Relaxed surfaces of ScIn2 (Cmmm)

Miller indices refer to the conventional cell with roughly a = 4.5 Å, b = 13.7 Å, c = 4.5 Å. A slab's termination, or an adsorbate's site, needn't be the most stable one. Unless it was free, the lattice is the bulk crystal's, which may come from another functional.

A (010) slab (8 In and 4 Sc atoms), relaxed in RPBE:
12
Lattice="4.5518 0 0 0 4.5314 0 0 0 26.783" pbc="T T F"
In 2.276 0 7.358
Sc 0 2.266 7.769
In 0 0 9.849
In 2.276 2.266 9.889
Sc 0 2.266 12.096
In 2.276 0 12.366
In 2.276 2.266 14.417
Sc 0 0 14.687
In 2.276 0 16.894
In 0 2.266 16.934
Sc 0 0 19.014
In 2.276 2.266 19.425

A (010) slab with H added as an adsorbate (1 H, 16 In and 8 Sc atoms), relaxed in RPBE with the first 16 atoms held:
25
Lattice="4.5518 4.5314 0 -4.5518 4.5314 0 0 0 26.783" pbc="T T F"
In -2.276 4.531 6.108
In 2.276 4.531 6.108
Sc 0 2.266 6.519
Sc 0 6.797 6.519
In 0 0 8.599
In -2.276 2.266 8.639
In 2.276 2.266 8.639
In 0 4.531 8.599
Sc 0 2.266 10.846
Sc 0 6.797 10.846
In -2.276 4.531 11.116
In 2.276 4.531 11.116
In -2.276 2.266 13.167
In 2.276 2.266 13.167
Sc 0 0 13.437
Sc 0 4.531 13.437
In 2.292 4.558 15.589
In 0.017 6.803 15.624
In 0.051 2.25 15.748
In -2.27 4.543 15.712
Sc 0.095 4.616 17.729
Sc -0.135 8.896 17.88
In -2.231 2.272 18.113
In 2.16 2.194 18.34
H -3.566 5.34 19.166

A (010) slab with H added as an adsorbate (1 H, 16 In and 8 Sc atoms), relaxed in RPBE with the first 16 atoms held:
25
Lattice="4.5518 4.5314 0 -4.5518 4.5314 0 0 0 26.783" pbc="T T F"
In -2.276 4.531 6.108
In 2.276 4.531 6.108
Sc 0 2.266 6.519
Sc 0 6.797 6.519
In 0 0 8.599
In -2.276 2.266 8.639
In 2.276 2.266 8.639
In 0 4.531 8.599
Sc 0 2.266 10.846
Sc 0 6.797 10.846
In -2.276 4.531 11.116
In 2.276 4.531 11.116
In -2.276 2.266 13.167
In 2.276 2.266 13.167
Sc 0 0 13.437
Sc 0 4.531 13.437
In -2.274 4.531 15.501
In 2.276 4.531 15.63
In 0.001 2.265 15.807
In 0.001 6.798 15.807
Sc -3.973 4.531 17.943
Sc -0.565 4.531 17.943
In 2.283 2.864 18.329
In 2.283 6.199 18.329
H -2.269 4.531 18.972

A (010) slab (16 In and 8 Sc atoms), relaxed in RPBE with the first 16 atoms held:
24
Lattice="4.5518 4.5314 0 -4.5518 4.5314 0 0 0 26.783" pbc="T T F"
In -2.276 4.531 6.108
In 2.276 4.531 6.108
Sc 0 2.266 6.519
Sc 0 6.797 6.519
In 0 0 8.599
In -2.276 2.266 8.639
In 2.276 2.266 8.639
In 0 4.531 8.599
Sc 0 2.266 10.846
Sc 0 6.797 10.846
In -2.276 4.531 11.116
In 2.276 4.531 11.116
In -2.276 2.266 13.167
In 2.276 2.266 13.167
Sc 0 0 13.437
Sc 0 4.531 13.437
In -2.276 4.532 15.646
In 0 2.265 15.688
In 2.276 4.531 15.658
In 0 6.797 15.688
Sc -4.538 4.531 17.77
Sc -0.014 4.531 17.77
In 2.276 2.283 18.18
In 2.276 6.779 18.181
